Relaxed surfaces of Mo2Ga2C (P63/mmc)

Miller indices refer to the conventional cell with roughly a = 3.1 Å, c = 18.1 Å. A slab's termination, or an adsorbate's site, needn't be the most stable one. Unless it was free, the lattice is the bulk crystal's, which may come from another functional.

A (0001) slab with H2O added as an adsorbate (C8Ga16H2Mo16O), relaxed in r2SCAN with the first 20 atoms held:
43
Lattice="6.0967 0 0 -3.0484 5.2799 0 0 0 30.0864" pbc="T T F"
Ga 1.524 0.88 6.006
Ga 4.573 0.88 6.006
Ga 0 3.52 6.006
Ga 3.048 3.52 6.006
Mo 0 1.76 8.134
Mo 3.048 1.76 8.134
Mo -1.524 4.4 8.134
Mo 1.524 4.4 8.134
C 0 0 9.308
C 3.048 0 9.308
C -1.524 2.64 9.308
C 1.524 2.64 9.308
Mo 1.524 0.88 10.476
Mo 4.573 0.88 10.476
Mo 0 3.52 10.476
Mo 3.048 3.52 10.476
Ga 0 1.76 12.566
Ga 3.048 1.76 12.566
Ga -1.524 4.4 12.566
Ga 1.524 4.4 12.566
Ga -0.005 1.761 15.021
Ga 3.043 1.758 15.02
Ga -1.528 4.401 15.021
Ga 1.519 4.401 15.018
Mo 1.517 0.88 17.102
Mo 4.566 0.872 17.116
Mo 0.001 3.525 17.117
Mo 3.035 3.524 17.114
C 1.521 2.649 18.292
C 4.563 2.641 18.252
C 0.002 5.276 18.292
C 3.036 5.274 18.293
Mo -0.018 1.77 19.436
Mo 3.048 1.762 19.44
Mo -1.528 4.391 19.439
Mo 1.516 4.401 19.528
Ga 1.49 0.886 21.376
Ga 4.594 1.019 21.601
Ga -0.096 3.438 21.612
Ga 3.226 3.419 21.593
O 1.75 0.737 23.427
H 2.617 1.166 23.584
H -1.148 5.058 23.566

A (0001) slab with H2O added as an adsorbate (C8Ga16H2Mo16O), relaxed in r2SCAN with the first 20 atoms held:
43
Lattice="6.0967 0 0 -3.0484 5.2799 0 0 0 30.0864" pbc="T T F"
Ga 1.524 0.88 6.006
Ga 4.573 0.88 6.006
Ga 0 3.52 6.006
Ga 3.048 3.52 6.006
Mo 0 1.76 8.134
Mo 3.048 1.76 8.134
Mo -1.524 4.4 8.134
Mo 1.524 4.4 8.134
C 0 0 9.308
C 3.048 0 9.308
C -1.524 2.64 9.308
C 1.524 2.64 9.308
Mo 1.524 0.88 10.476
Mo 4.573 0.88 10.476
Mo 0 3.52 10.476
Mo 3.048 3.52 10.476
Ga 0 1.76 12.566
Ga 3.048 1.76 12.566
Ga -1.524 4.4 12.566
Ga 1.524 4.4 12.566
Ga -0.001 1.757 15.019
Ga 3.049 1.762 15.02
Ga -1.527 4.399 15.021
Ga 1.526 4.401 15.019
Mo 1.518 0.882 17.114
Mo 4.582 0.884 17.108
Mo -0.001 3.511 17.113
Mo 3.046 3.52 17.104
C -0.004 0.027 18.287
C -1.497 2.622 18.285
C 1.513 2.637 18.283
C -0.007 5.271 18.278
Mo 3.051 1.771 19.424
Mo -1.55 4.387 19.424
Mo 1.529 4.402 19.437
Mo 0.02 1.766 19.545
Ga 4.525 0.876 21.453
Ga 1.711 0.758 21.552
Ga 0.01 3.662 21.552
Ga 2.813 3.344 21.781
O 4.961 0.733 23.479
H -0.309 1.232 23.614
H 2.163 5.06 23.558

A (0001) slab with NH3 added as an adsorbate (C8Ga16H3Mo16N), relaxed in r2SCAN with the first 20 atoms held:
44
Lattice="6.0967 0 0 -3.0484 5.2799 0 0 0 30.0864" pbc="T T F"
Ga 1.524 0.88 6.006
Ga 4.573 0.88 6.006
Ga 0 3.52 6.006
Ga 3.048 3.52 6.006
Mo 0 1.76 8.134
Mo 3.048 1.76 8.134
Mo -1.524 4.4 8.134
Mo 1.524 4.4 8.134
C 0 0 9.308
C 3.048 0 9.308
C -1.524 2.64 9.308
C 1.524 2.64 9.308
Mo 1.524 0.88 10.476
Mo 4.573 0.88 10.476
Mo 0 3.52 10.476
Mo 3.048 3.52 10.476
Ga 0 1.76 12.566
Ga 3.048 1.76 12.566
Ga -1.524 4.4 12.566
Ga 1.524 4.4 12.566
Ga 0.001 1.759 15.021
Ga 3.047 1.759 15.021
Ga -1.524 4.401 15.021
Ga 1.524 4.4 15.019
Mo 1.524 0.88 17.103
Mo 4.573 0.873 17.115
Mo 0.006 3.524 17.115
Mo 3.042 3.523 17.115
C -1.524 2.64 18.257
C 1.524 2.649 18.29
C 0.008 5.276 18.29
C 3.041 5.275 18.29
Mo -0.006 1.763 19.44
Mo 3.054 1.763 19.44
Mo -1.524 4.393 19.44
Mo 1.524 4.4 19.518
Ga 1.524 0.88 21.392
Ga 4.565 1.041 21.599
Ga -0.136 3.433 21.599
Ga 3.191 3.446 21.599
N 1.524 0.88 23.445
H 0.598 1.148 23.773
H 2.219 1.549 23.773
H -1.293 5.224 23.773
